Relaxed structures from a DFT study of these cases:
- tetrakis(ethylmethylamido)hafnium adsorbed on a full inhibitor layer of ethanol (bound by EtOH → C2H5O* + ½ H2; 4.7 per nm²) on bare Cu(111)
- the reaction Hf(NEtMe)4 → Hf(NEtMe)3* + NEtMe* (Hf(NEtMe)4 = tetrakis(ethylmethylamido)hafnium) at a full inhibitor layer of ethanol (bound by EtOH → C2H5O* + ½ H2; 4.7 per nm²) on bare Cu(111)
- the reaction [C2H5O]* + Hf(NEtMe)4 → NEtMe* + [C2H5O]Hf(NEtMe)3 (Hf(NEtMe)4 = tetrakis(ethylmethylamido)hafnium) at a full inhibitor layer of ethanol (bound by EtOH → C2H5O* + ½ H2; 4.7 per nm²) on bare Cu(111)
- the reaction Hf(NEtMe)4 → C12H31HfN4* + H* (by C-H scission; Hf(NEtMe)4 = tetrakis(ethylmethylamido)hafnium) at a full inhibitor layer of ethanol (bound by EtOH → C2H5O* + ½ H2; 4.7 per nm²) on bare Cu(111)
- tetrakis(ethylmethylamido)hafnium adsorbed on a full inhibitor layer of ethanol (bound by EtOH → C2H5O* + ½ H2; 4.7 per nm²), less one molecule per cell, on bare Cu(111)
- the reaction Hf(NEtMe)4 → Hf(NEtMe)3* + NEtMe* (Hf(NEtMe)4 = tetrakis(ethylmethylamido)hafnium) at a full inhibitor layer of ethanol (bound by EtOH → C2H5O* + ½ H2; 4.7 per nm²), less one molecule per cell, on bare Cu(111)
- the reaction [C2H5O]* + Hf(NEtMe)4 → NEtMe* + [C2H5O]Hf(NEtMe)3 (Hf(NEtMe)4 = tetrakis(ethylmethylamido)hafnium) at a full inhibitor layer of ethanol (bound by EtOH → C2H5O* + ½ H2; 4.7 per nm²), less one molecule per cell, on bare Cu(111)
- the reaction Hf(NEtMe)4 → C12H31HfN4* + H* (by C-H scission; Hf(NEtMe)4 = tetrakis(ethylmethylamido)hafnium) at a full inhibitor layer of ethanol (bound by EtOH → C2H5O* + ½ H2; 4.7 per nm²), less one molecule per cell, on bare Cu(111)

They can include metastable forms and reference structures, such as a clean host or a free molecule. Learned potentials proposed many of the starting structures, and made any amorphous part.

A slab (C26Cu108H67HfN4O7), relaxed in r2SCAN+rVV10 with the first 54 atoms held:
213
Lattice="13.0813 0 0 -6.5407 11.3288 0 0 0 30" pbc="T T F"
Cu 2.907 0 6
Cu 7.267 0 6
Cu 11.628 0 6
Cu 0.727 1.259 6
Cu 5.087 1.259 6
Cu 9.448 1.259 6
Cu -1.454 2.518 6
Cu 2.907 2.518 6
Cu 7.267 2.518 6
Cu 0.727 3.776 6
Cu 5.087 3.776 6
Cu 9.448 3.776 6
Cu -1.454 5.035 6
Cu 2.907 5.035 6
Cu 7.267 5.035 6
Cu -3.634 6.294 6
Cu 0.727 6.294 6
Cu 5.087 6.294 6
Cu -1.454 7.553 6
Cu 2.907 7.553 6
Cu 7.267 7.553 6
Cu -3.634 8.811 6
Cu 0.727 8.811 6
Cu 5.087 8.811 6
Cu -5.814 10.07 6
Cu -1.453 10.07 6
Cu 2.907 10.07 6
Cu 1.454 0 8.056
Cu 5.814 0 8.056
Cu 10.174 0 8.056
Cu -0.727 1.259 8.056
Cu 3.634 1.259 8.056
Cu 7.994 1.259 8.056
Cu 1.454 2.518 8.056
Cu 5.814 2.518 8.056
Cu 10.174 2.518 8.056
Cu -0.727 3.776 8.056
Cu 3.634 3.776 8.056
Cu 7.994 3.776 8.056
Cu -2.907 5.035 8.056
Cu 1.454 5.035 8.056
Cu 5.814 5.035 8.056
Cu -0.727 6.294 8.056
Cu 3.634 6.294 8.056
Cu 7.994 6.294 8.056
Cu -2.907 7.553 8.056
Cu 1.454 7.553 8.056
Cu 5.814 7.553 8.056
Cu -5.087 8.811 8.056
Cu -0.727 8.811 8.056
Cu 3.634 8.811 8.056
Cu -2.907 10.07 8.056
Cu 1.454 10.07 8.056
Cu 5.814 10.07 8.056
Cu 6.531 1.214 10.138
Cu 10.884 1.239 10.124
Cu 2.179 1.266 10.074
Cu -0.028 2.523 10.134
Cu 4.372 2.467 10.105
Cu 8.698 2.489 10.083
Cu 10.878 3.748 10.079
Cu 2.185 3.768 10.113
Cu 6.54 3.782 10.085
Cu 0.006 5.019 10.069
Cu 4.332 5.021 10.083
Cu 8.713 5.015 10.122
Cu -2.192 6.307 10.111
Cu 2.188 6.275 10.118
Cu 6.548 6.279 10.09
Cu 0.007 7.548 10.112
Cu 8.711 7.537 10.08
Cu 4.358 7.56 10.108
Cu -2.17 8.817 10.088
Cu 2.15 8.805 10.103
Cu 6.538 8.799 10.132
Cu -4.39 10.07 10.089
Cu -0.001 10.063 10.137
Cu 4.341 10.06 10.104
Cu -2.158 11.317 10.123
Cu 2.15 11.31 10.149
Cu 6.528 11.318 10.081
Cu -1.476 5.017 12.045
Cu 2.876 0.012 12.078
Cu 11.623 0.025 12.104
Cu 9.348 1.194 12.12
Cu 0.762 1.276 12.089
Cu 7.209 2.531 12.062
Cu 5.079 3.787 12.067
Cu 9.421 3.77 12.113
Cu -3.579 6.286 12.145
Cu 0.678 6.291 12.088
Cu 5.074 6.273 12.079
Cu -1.49 7.509 12.149
Cu 2.926 7.516 12.12
Cu 7.262 7.558 12.136
Cu -3.654 8.83 12.051
Cu 2.916 10.087 12.131
Cu -1.41 2.51 12.204
Cu 2.936 2.505 12.153
Cu 0.712 3.721 12.157
Cu 2.985 4.999 12.237
Cu 7.202 4.96 12.192
Cu 5.098 8.746 12.168
Cu 0.736 8.809 12.155
Cu -5.753 10.089 12.185
Cu -1.516 10.111 12.16
Cu 5.061 1.244 12.264
O 10.045 2.45 13.517
O 1.355 5.091 13.519
O 8.031 6.241 13.511
O -0.749 8.792 13.531
O 2.414 8.819 13.583
O 5.81 10.149 13.553
H 7.319 1.308 14.052
N 5.281 0.932 14.212
Cu 4.812 2.83 14.225
H 0.406 10.958 14.369
H 3.285 0.476 14.644
C 6.655 0.654 14.641
H 0.79 0.759 14.615
H 5.363 5.668 14.638
H 4.08 8.485 14.734
H -2.187 10.405 14.734
H -1.897 6.782 14.793
C 4.284 0.152 14.948
C 9.759 2.619 14.893
C 0.978 5.038 14.879
C 8.109 6.327 14.922
H 0.396 7.829 14.934
H -4.603 8.431 14.876
C -0.523 8.423 14.884
C 2.993 8.602 14.854
C 5.775 10.63 14.888
H 11.5 0.031 14.982
H 0.786 2.904 14.951
H 8.726 2.983 15.002
H -2.355 4.527 14.976
H -0.101 5.224 14.96
H 6.78 8.01 15.045
H 3.673 5.748 15.092
H 9.114 6.039 15.252
H 2.614 7.652 15.261
H -5.185 10.552 15.278
C -6.004 11.272 15.301
H 9.817 1.642 15.393
H 2.39 3.492 15.369
H 7.409 5.603 15.359
H 1.483 5.848 15.421
C -1.686 7.636 15.444
C 7.789 7.737 15.364
H 2.945 10.682 15.364
H -1.339 3.178 15.5
C 10.73 3.585 15.53
C 1.32 3.695 15.483
C 4.669 5.498 15.47
H -2.584 8.253 15.493
H -0.364 9.327 15.483
H 5.541 9.797 15.566
O 4.69 4.092 15.794
C 2.685 9.724 15.82
H 4.373 0.305 16.029
C 6.902 0.898 16.123
H 1.626 9.744 16.071
H 0.453 0.353 16.313
H 7.968 0.883 16.351
H 6.506 1.877 16.41
H -1.46 7.265 16.449
H 4.953 7.413 16.4
H 7.871 7.86 16.449
H 1.047 3.658 16.542
H 10.462 3.789 16.572
H 6.419 0.147 16.748
C 5.05 6.358 16.661
H 3.257 9.611 16.746
H 6.081 6.182 16.968
H 7.361 3.863 17.054
H 2.181 1.799 17.23
H 2.341 5.875 17.284
H 2.739 0.152 17.483
H 4.406 6.201 17.533
Hf 4.415 3.603 17.756
C 2.706 1.152 17.937
C 7.434 4.044 18.129
N 4.046 1.654 18.199
H 7.878 5.041 18.257
H 1.027 5.365 18.32
C 2.093 5.648 18.326
H -1.673 11.065 18.384
H 8.143 3.309 18.538
H 1.656 7.724 18.739
H 2.085 1.089 18.842
N 6.132 3.925 18.758
N 2.889 4.512 18.767
C 4.873 0.701 18.919
H 5.905 1.062 18.908
C 2.261 6.916 19.158
H 3.303 7.244 19.168
H 1.352 3.838 20.054
C 2.441 3.997 20.051
C 6.156 4.16 20.195
H 7.236 6.053 20.189
H 5.474 6.207 20.173
H 1.945 6.764 20.192
H 2.916 3.037 20.261
H 3.421 0.089 20.429
C 4.446 0.459 20.366
H 6.965 3.568 20.649
H 5.222 3.782 20.626
C 6.309 5.629 20.577
H -1.446 11.044 20.834
H 4.514 1.38 20.948
H 2.677 4.672 20.885
H 6.316 5.749 21.662

A slab (C15Cu108H38NO6), relaxed in r2SCAN+rVV10 with the first 54 atoms held:
168
Lattice="13.0813 0 0 -6.5407 11.3288 0 0 0 30" pbc="T T F"
Cu 2.907 0 6
Cu 7.267 0 6
Cu 11.628 0 6
Cu 0.727 1.259 6
Cu 5.087 1.259 6
Cu 9.448 1.259 6
Cu -1.454 2.518 6
Cu 2.907 2.518 6
Cu 7.267 2.518 6
Cu 0.727 3.776 6
Cu 5.087 3.776 6
Cu 9.448 3.776 6
Cu -1.454 5.035 6
Cu 2.907 5.035 6
Cu 7.267 5.035 6
Cu -3.634 6.294 6
Cu 0.727 6.294 6
Cu 5.087 6.294 6
Cu -1.454 7.553 6
Cu 2.907 7.553 6
Cu 7.267 7.553 6
Cu -3.634 8.811 6
Cu 0.727 8.811 6
Cu 5.087 8.811 6
Cu -5.814 10.07 6
Cu -1.453 10.07 6
Cu 2.907 10.07 6
Cu 1.454 0 8.056
Cu 5.814 0 8.056
Cu 10.174 0 8.056
Cu -0.727 1.259 8.056
Cu 3.634 1.259 8.056
Cu 7.994 1.259 8.056
Cu 1.454 2.518 8.056
Cu 5.814 2.518 8.056
Cu 10.174 2.518 8.056
Cu -0.727 3.776 8.056
Cu 3.634 3.776 8.056
Cu 7.994 3.776 8.056
Cu -2.907 5.035 8.056
Cu 1.454 5.035 8.056
Cu 5.814 5.035 8.056
Cu -0.727 6.294 8.056
Cu 3.634 6.294 8.056
Cu 7.994 6.294 8.056
Cu -2.907 7.553 8.056
Cu 1.454 7.553 8.056
Cu 5.814 7.553 8.056
Cu -5.087 8.811 8.056
Cu -0.727 8.811 8.056
Cu 3.634 8.811 8.056
Cu -2.907 10.07 8.056
Cu 1.454 10.07 8.056
Cu 5.814 10.07 8.056
Cu 2.164 1.244 10.045
Cu 10.885 1.235 10.125
Cu -0.024 2.525 10.139
Cu 4.375 2.468 10.076
Cu 8.712 2.487 10.08
Cu 2.173 3.783 10.096
Cu 6.564 3.778 10.056
Cu 10.887 3.751 10.076
Cu 0.007 5.02 10.079
Cu 4.324 5.03 10.07
Cu 8.73 5.019 10.113
Cu -2.192 6.311 10.115
Cu 2.184 6.273 10.132
Cu 6.541 6.285 10.088
Cu 8.713 7.537 10.094
Cu 0.009 7.551 10.126
Cu 4.354 7.554 10.125
Cu -2.171 8.827 10.084
Cu 2.151 8.791 10.105
Cu 6.536 8.795 10.136
Cu -4.39 10.067 10.094
Cu 4.344 10.055 10.094
Cu 2.147 11.319 10.136
Cu 6.524 11.309 10.08
Cu 4.387 0.006 10.165
Cu 6.517 1.207 10.177
Cu -0.001 10.055 10.152
Cu 2.87 2.464 12.018
Cu 7.238 2.523 12.046
Cu 5.135 3.803 11.972
Cu -1.467 5.022 12.05
Cu 2.88 0.011 12.098
Cu 11.613 0.019 12.106
Cu 0.74 1.25 12.086
Cu 9.344 1.196 12.135
Cu 9.434 3.773 12.114
Cu 7.239 4.977 12.134
Cu 5.075 6.248 12.108
Cu 0.683 6.279 12.112
Cu -1.483 7.518 12.134
Cu -3.654 8.832 12.056
Cu 2.915 10.094 12.081
Cu -1.411 2.503 12.187
Cu 0.706 3.708 12.197
Cu -3.571 6.282 12.17
Cu 2.941 7.466 12.161
Cu 7.257 7.555 12.152
Cu 5.079 8.721 12.175
Cu 0.728 8.796 12.196
Cu -5.754 10.079 12.197
Cu -1.521 10.149 12.184
Cu 3.003 4.954 12.312
Cu 5.063 1.312 12.438
O 10.1 2.473 13.512
O 7.988 6.221 13.517
O -0.887 8.844 13.54
O 2.315 8.848 13.492
O 5.758 10.085 13.518
O 1.37 5.101 13.554
Cu 4.031 3.287 13.906
H 6.844 2.678 14.433
N 5 1.715 14.467
H -3.043 7.609 14.617
H 3.334 0.469 14.703
H 0.344 0.855 14.739
H 0.851 10.637 14.698
H 2.517 11.205 14.723
H -2.212 4.691 14.79
C 10.065 2.696 14.914
C 7.762 6.018 14.908
C -1.132 8.55 14.908
C 2.289 9.071 14.891
H -3.132 9.35 14.921
C 5.663 10.418 14.898
H -1.002 3.424 15.028
H 7.215 5.077 15.043
C 1.332 5.244 14.963
H 6.008 7.248 14.968
C 6.244 2.091 15.146
H 4.721 10.954 15.067
H 9.051 3.003 15.203
H 1.929 6.121 15.242
H -0.627 7.606 15.154
C -2.612 8.429 15.2
C 1.825 10.481 15.168
H -5.309 10.726 15.199
C 4.207 0.791 15.276
H 1.348 3.111 15.331
C -2.006 3.749 15.312
H 0.296 5.432 15.272
H 7.514 8.108 15.334
H 3.291 8.892 15.301
C -6.248 11.268 15.338
H 6.827 1.191 15.379
H 10.284 1.751 15.43
H 8.73 5.915 15.415
H 1.605 8.351 15.355
H 2.943 3.889 15.478
C 6.972 7.171 15.482
H -0.684 9.335 15.53
H 5.624 9.492 15.483
H -1.749 11.225 15.535
C 1.858 4.015 15.672
H 3.847 1.237 16.214
H 5.481 3.814 16.214
H 1.743 10.682 16.241
H -2.788 8.236 16.262
H 0.199 0.214 16.393
C 6.053 2.904 16.423
H -2.028 3.933 16.39
H 6.791 7.033 16.552
H 7.02 3.2 16.839
H 1.744 4.105 16.756
H 5.523 2.337 17.191

A molecule (C11H29HfN3O), relaxed in r2SCAN+rVV10:
45
C11H29HfN3O
C 0.176 3.136 -2.107
C -0.242 1.908 -2.895
O -0.334 0.777 -2.077
H 0.271 4.004 -2.762
H 1.138 2.963 -1.619
H -0.563 3.367 -1.337
H -1.213 2.085 -3.375
H 0.482 1.714 -3.696
Hf -0.167 -0.334 -0.5
C 2.672 1.402 2.081
C 2.024 0.063 1.736
N 1.669 -0.087 0.338
C 2.813 -0.148 -0.552
H 2.013 2.228 1.802
H 3.623 1.538 1.563
H 2.87 1.467 3.153
H 2.705 -0.752 2.037
H 1.114 -0.056 2.331
H 3.38 0.791 -0.596
H 2.49 -0.369 -1.576
H 3.514 -0.945 -0.256
C -2.626 2.404 0.892
C -1.41 1.586 1.317
N -1.472 0.175 0.964
C -2.472 -0.572 1.691
H -3.532 2.063 1.394
H -2.781 2.318 -0.186
H -2.488 3.459 1.14
H -0.513 2.021 0.848
H -1.254 1.692 2.403
H -2.4 -1.631 1.437
H -3.497 -0.249 1.467
H -2.33 -0.473 2.778
C 0.813 -3.347 0.805
C -0.077 -3.534 -0.41
N -0.539 -2.282 -0.972
C -1.435 -2.509 -2.095
H 1.724 -2.804 0.547
H 1.093 -4.314 1.225
H 0.296 -2.778 1.583
H -0.949 -4.148 -0.131
H 0.464 -4.117 -1.175
H -2.323 -3.083 -1.792
H -0.943 -3.068 -2.904
H -1.781 -1.561 -2.518

A slab (C24Cu108H62HfN4O6), relaxed in r2SCAN+rVV10 with the first 54 atoms held:
205
Lattice="13.0813 0 0 -6.5407 11.3288 0 0 0 30" pbc="T T F"
Cu 2.907 0 6
Cu 7.267 0 6
Cu 11.628 0 6
Cu 0.727 1.259 6
Cu 5.087 1.259 6
Cu 9.448 1.259 6
Cu -1.454 2.518 6
Cu 2.907 2.518 6
Cu 7.267 2.518 6
Cu 0.727 3.776 6
Cu 5.087 3.776 6
Cu 9.448 3.776 6
Cu -1.454 5.035 6
Cu 2.907 5.035 6
Cu 7.267 5.035 6
Cu -3.634 6.294 6
Cu 0.727 6.294 6
Cu 5.087 6.294 6
Cu -1.454 7.553 6
Cu 2.907 7.553 6
Cu 7.267 7.553 6
Cu -3.634 8.811 6
Cu 0.727 8.811 6
Cu 5.087 8.811 6
Cu -5.814 10.07 6
Cu -1.453 10.07 6
Cu 2.907 10.07 6
Cu 1.454 0 8.056
Cu 5.814 0 8.056
Cu 10.174 0 8.056
Cu -0.727 1.259 8.056
Cu 3.634 1.259 8.056
Cu 7.994 1.259 8.056
Cu 1.454 2.518 8.056
Cu 5.814 2.518 8.056
Cu 10.174 2.518 8.056
Cu -0.727 3.776 8.056
Cu 3.634 3.776 8.056
Cu 7.994 3.776 8.056
Cu -2.907 5.035 8.056
Cu 1.454 5.035 8.056
Cu 5.814 5.035 8.056
Cu -0.727 6.294 8.056
Cu 3.634 6.294 8.056
Cu 7.994 6.294 8.056
Cu -2.907 7.553 8.056
Cu 1.454 7.553 8.056
Cu 5.814 7.553 8.056
Cu -5.087 8.811 8.056
Cu -0.727 8.811 8.056
Cu 3.634 8.811 8.056
Cu -2.907 10.07 8.056
Cu 1.454 10.07 8.056
Cu 5.814 10.07 8.056
Cu 8.724 0.005 10.088
Cu 2.182 1.248 10.09
Cu 6.514 1.246 10.099
Cu 10.9 1.236 10.127
Cu -0.024 2.526 10.126
Cu 4.349 2.495 10.091
Cu 8.724 2.508 10.091
Cu 2.181 3.756 10.126
Cu 6.545 3.783 10.104
Cu 10.882 3.754 10.097
Cu -0.002 5.027 10.085
Cu 4.33 5.018 10.101
Cu 8.714 5.009 10.139
Cu -2.2 6.305 10.129
Cu 2.163 6.265 10.098
Cu 6.546 6.277 10.094
Cu -0.001 7.532 10.142
Cu 8.707 7.534 10.079
Cu 4.364 7.555 10.095
Cu -2.176 8.798 10.083
Cu 2.151 8.796 10.094
Cu 6.535 8.791 10.119
Cu -0.011 10.047 10.085
Cu -4.375 10.082 10.125
Cu 4.365 10.058 10.09
Cu -2.181 11.313 10.127
Cu 6.527 11.31 10.082
Cu 11.61 0.003 12.141
Cu 0.714 1.253 12.064
Cu 2.893 2.529 12.135
Cu 7.245 2.501 12.093
Cu 5.09 3.773 12.097
Cu -1.476 5.025 12.065
Cu 5.061 6.271 12.087
Cu 2.899 7.546 12.078
Cu 7.236 7.571 12.119
Cu -3.642 8.804 12.059
Cu -1.467 10.084 12.114
Cu 2.883 10.056 12.079
Cu 0.732 11.326 12.087
Cu 9.395 1.177 12.152
Cu 5.163 1.257 12.189
Cu -1.415 2.5 12.196
Cu 0.689 3.719 12.151
Cu 9.415 3.776 12.17
Cu 2.971 5.026 12.199
Cu 7.206 4.954 12.217
Cu -3.603 6.283 12.167
Cu 0.705 6.305 12.159
Cu -1.496 7.493 12.196
Cu 5.025 8.734 12.172
Cu 0.793 8.818 12.192
Cu -5.761 10.06 12.159
Cu -3.664 11.274 12.186
O 3.643 1.272 13.522
O 10.127 2.433 13.536
O 1.417 4.995 13.534
O 7.952 6.331 13.508
O -0.742 8.84 13.517
O 5.823 10.039 13.504
H 3.557 8.653 14.403
H -0.902 4.332 14.647
H 5.133 6.962 14.699
H 8.175 1.038 14.812
H 3.711 5.927 14.767
H 2.111 7.762 14.803
H -2.953 9.53 14.833
C 3.662 1.428 14.935
C 10.016 2.151 14.925
H 4.027 3.548 14.881
C 1.176 4.801 14.923
H -2.98 5.731 14.886
C 8.104 6.52 14.908
C -0.845 9.104 14.909
C 5.931 10.079 14.919
H 0.192 0.748 14.968
H 5.492 2.566 15.013
H 7.951 2.769 15.034
H -0.583 6.038 15.006
H -5.124 10.798 14.959
H 8.367 7.569 15.092
H -0.516 10.136 15.093
H 1.799 10.162 15.116
H 10.619 1.26 15.151
H 1.485 3.781 15.191
C -0.286 5.012 15.246
H 2.627 1.51 15.29
C 8.573 1.918 15.324
C 4.452 2.652 15.342
H 8.857 4.555 15.305
H -2.554 7.86 15.258
C 2.926 8.357 15.266
H 6.181 9.073 15.284
H 4.952 10.343 15.335
H 4.097 0.524 15.381
C 9.17 5.589 15.441
H 7.144 6.331 15.4
C 4.398 6.516 15.395
H -0.157 8.438 15.445
C -2.259 8.9 15.399
C -6.104 11.081 15.355
H 10.443 2.989 15.491
H 1.799 5.498 15.498
C 2.357 9.615 15.879
H 4.939 5.811 16.037
N 3.702 7.533 16.16
H 3.157 10.264 16.238
H -0.489 4.827 16.304
H 8.484 1.771 16.404
H 4.435 2.778 16.429
H -6.039 11.135 16.446
H 9.367 5.757 16.503
H -2.347 9.146 16.462
H 1.69 9.412 16.72
H 1.19 7.111 17.03
H 7.123 5.426 17.498
H 7.547 8.737 17.475
H 8.55 7.32 17.786
H 5.138 9.967 17.792
H 9.621 0.203 17.873
H 5.513 4.852 17.936
H -0.342 6.835 17.858
H 11.199 0.994 18.012
C 0.726 7.002 18.012
H 1.199 4.909 18.23
Hf 4.013 7.431 18.193
C 6.353 5.464 18.282
C 8.007 8.136 18.264
C 10.507 0.303 18.5
N 5.912 6.808 18.599
H 0.845 7.943 18.558
C 4.641 10.28 18.725
C 1.35 5.853 18.784
H -4.345 8.759 18.79
N 2.76 6.061 19.058
N 3.753 9.206 19.147
H 6.764 4.963 19.172
C 6.944 7.616 19.229
H 10.201 0.753 19.445
H 5.45 10.423 19.463
H 3.154 4.034 19.559
H 0.814 5.728 19.739
H 6.466 8.468 19.722
C 3.258 5.049 19.973
H 7.431 7.033 20.027
H 4.313 5.214 20.199
H 2.245 10.302 20.174
C 2.99 9.512 20.339
H 2.46 8.62 20.676
H 2.706 5.066 20.924
H 3.643 9.847 21.16

A slab (C24Cu108H62HfN4O6), relaxed in r2SCAN+rVV10 with the first 54 atoms held:
205
Lattice="13.0813 0 0 -6.5407 11.3288 0 0 0 30" pbc="T T F"
Cu 2.907 0 6
Cu 7.267 0 6
Cu 11.628 0 6
Cu 0.727 1.259 6
Cu 5.087 1.259 6
Cu 9.448 1.259 6
Cu -1.454 2.518 6
Cu 2.907 2.518 6
Cu 7.267 2.518 6
Cu 0.727 3.776 6
Cu 5.087 3.776 6
Cu 9.448 3.776 6
Cu -1.454 5.035 6
Cu 2.907 5.035 6
Cu 7.267 5.035 6
Cu -3.634 6.294 6
Cu 0.727 6.294 6
Cu 5.087 6.294 6
Cu -1.454 7.553 6
Cu 2.907 7.553 6
Cu 7.267 7.553 6
Cu -3.634 8.811 6
Cu 0.727 8.811 6
Cu 5.087 8.811 6
Cu -5.814 10.07 6
Cu -1.453 10.07 6
Cu 2.907 10.07 6
Cu 1.454 0 8.056
Cu 5.814 0 8.056
Cu 10.174 0 8.056
Cu -0.727 1.259 8.056
Cu 3.634 1.259 8.056
Cu 7.994 1.259 8.056
Cu 1.454 2.518 8.056
Cu 5.814 2.518 8.056
Cu 10.174 2.518 8.056
Cu -0.727 3.776 8.056
Cu 3.634 3.776 8.056
Cu 7.994 3.776 8.056
Cu -2.907 5.035 8.056
Cu 1.454 5.035 8.056
Cu 5.814 5.035 8.056
Cu -0.727 6.294 8.056
Cu 3.634 6.294 8.056
Cu 7.994 6.294 8.056
Cu -2.907 7.553 8.056
Cu 1.454 7.553 8.056
Cu 5.814 7.553 8.056
Cu -5.087 8.811 8.056
Cu -0.727 8.811 8.056
Cu 3.634 8.811 8.056
Cu -2.907 10.07 8.056
Cu 1.454 10.07 8.056
Cu 5.814 10.07 8.056
Cu 8.728 0.008 10.094
Cu 2.195 1.247 10.088
Cu 6.516 1.244 10.095
Cu 10.898 1.244 10.122
Cu -0.019 2.526 10.113
Cu 4.35 2.493 10.095
Cu 8.726 2.509 10.091
Cu 2.171 3.745 10.13
Cu 6.544 3.781 10.108
Cu 10.888 3.773 10.112
Cu -0.012 5.026 10.094
Cu 4.35 5.018 10.062
Cu 8.708 5.014 10.142
Cu -2.202 6.285 10.148
Cu 2.158 6.276 10.085
Cu 6.537 6.28 10.089
Cu -0.002 7.534 10.119
Cu 8.71 7.531 10.074
Cu 4.365 7.557 10.096
Cu -2.175 8.797 10.074
Cu 2.155 8.797 10.098
Cu 6.533 8.798 10.115
Cu -0.008 10.043 10.092
Cu -4.377 10.084 10.123
Cu 4.364 10.057 10.087
Cu -2.176 11.309 10.125
Cu 6.531 11.317 10.077
Cu 11.613 0.001 12.122
Cu 0.733 1.258 12.053
Cu 7.241 2.503 12.093
Cu 5.072 3.781 12.098
Cu -1.496 5.028 12.147
Cu 2.938 5.027 12.104
Cu 0.794 6.297 12.15
Cu 5.039 6.264 12.092
Cu -1.499 7.511 12.134
Cu 2.906 7.527 12.106
Cu 7.23 7.572 12.09
Cu -3.648 8.805 12.051
Cu -1.46 10.08 12.131
Cu 2.882 10.052 12.081
Cu 0.735 11.326 12.091
Cu 9.398 1.183 12.175
Cu 5.161 1.258 12.179
Cu -1.39 2.488 12.151
Cu 2.893 2.56 12.185
Cu 0.751 3.74 12.184
Cu 9.401 3.786 12.158
Cu 7.188 4.965 12.209
Cu -3.617 6.293 12.199
Cu 5.016 8.73 12.177
Cu 0.798 8.805 12.195
Cu -5.762 10.063 12.159
Cu -3.656 11.271 12.174
O 3.646 1.231 13.512
O 10.2 2.489 13.498
O -0.031 5.08 13.532
O 7.892 6.345 13.507
O -0.758 8.771 13.504
O 5.808 10.039 13.492
H 3.652 8.323 14.522
H -3.061 9.041 14.841
H 0.429 0.658 14.873
C 3.71 1.273 14.932
C 10.207 2.369 14.914
C 7.581 6.56 14.88
H 6.575 6.995 14.949
H -2.535 7.353 14.93
H 2.155 7.485 14.856
C -0.925 8.776 14.915
H 1.809 9.894 14.939
C 5.838 10.161 14.907
H 8.67 0.871 15.02
H 5.672 2.148 15.031
H 4.351 3.325 15.001
C 0.001 5.078 14.952
H 4.637 6.126 15.031
H -5.127 10.527 15.026
H 8.072 2.531 15.1
H -0.078 2.938 15.12
H 1.559 3.607 15.115
H 11.01 1.676 15.203
H 6.93 4.547 15.217
H 4.896 10.617 15.235
H 4.036 0.289 15.296
H 2.701 1.454 15.322
H 10.447 3.349 15.348
H -1.014 5.263 15.331
H 0.634 5.909 15.292
H 8.285 7.293 15.29
C 2.93 8.113 15.337
C -2.329 8.364 15.297
H -0.698 9.782 15.291
C -6.062 10.999 15.342
C 8.874 1.866 15.422
C 4.662 2.353 15.397
H -0.195 8.085 15.356
H 5.887 9.157 15.351
C 0.539 3.765 15.478
H 8.644 4.831 15.582
C 7.641 5.261 15.645
H 3.114 5.453 15.606
C 2.299 9.413 15.79
C 3.982 6.057 15.915
H 3.042 10.104 16.192
N 3.571 7.365 16.392
H -2.463 8.38 16.383
H -6.041 11.129 16.428
H 8.869 1.813 16.515
H 4.686 2.409 16.489
H 0.548 3.752 16.572
H 1.548 9.242 16.568
H 7.388 5.417 16.695
H 4.526 5.501 16.687
H 1.419 5.972 17.483
H 4.442 11.248 17.506
H 7.651 7.92 17.707
H -0.982 6.365 17.948
H 5.524 9.911 17.868
H -0.084 7.892 17.983
C 4.775 10.582 18.323
Hf 3.801 7.791 18.377
C 1.106 6.165 18.512
C -0.217 6.931 18.487
H 2.179 11.238 18.468
H 8.23 6.519 18.616
H 6.373 5.042 18.702
C 7.891 7.552 18.709
N 3.666 9.776 18.798
H -0.215 0.625 18.968
H 0.944 5.182 18.987
H 4.654 5.021 19.103
H -4.357 8.14 19.102
N 2.185 6.864 19.185
N 5.498 6.941 19.158
C 5.606 5.506 19.339
C 2.533 10.55 19.253
C 12.003 0.104 19.389
H -0.592 7.124 19.494
H 1.707 9.882 19.508
C 6.669 7.665 19.621
H 6.407 8.723 19.723
H 11.323 0.861 19.783
H 2.758 11.153 20.142
H 5.8 10.816 20.225
H 5.851 5.253 20.382
C 2.075 6.861 20.632
H 6.942 7.321 20.632
H 2.027 5.837 21.033
H 1.19 7.402 20.995
H 2.95 7.345 21.082
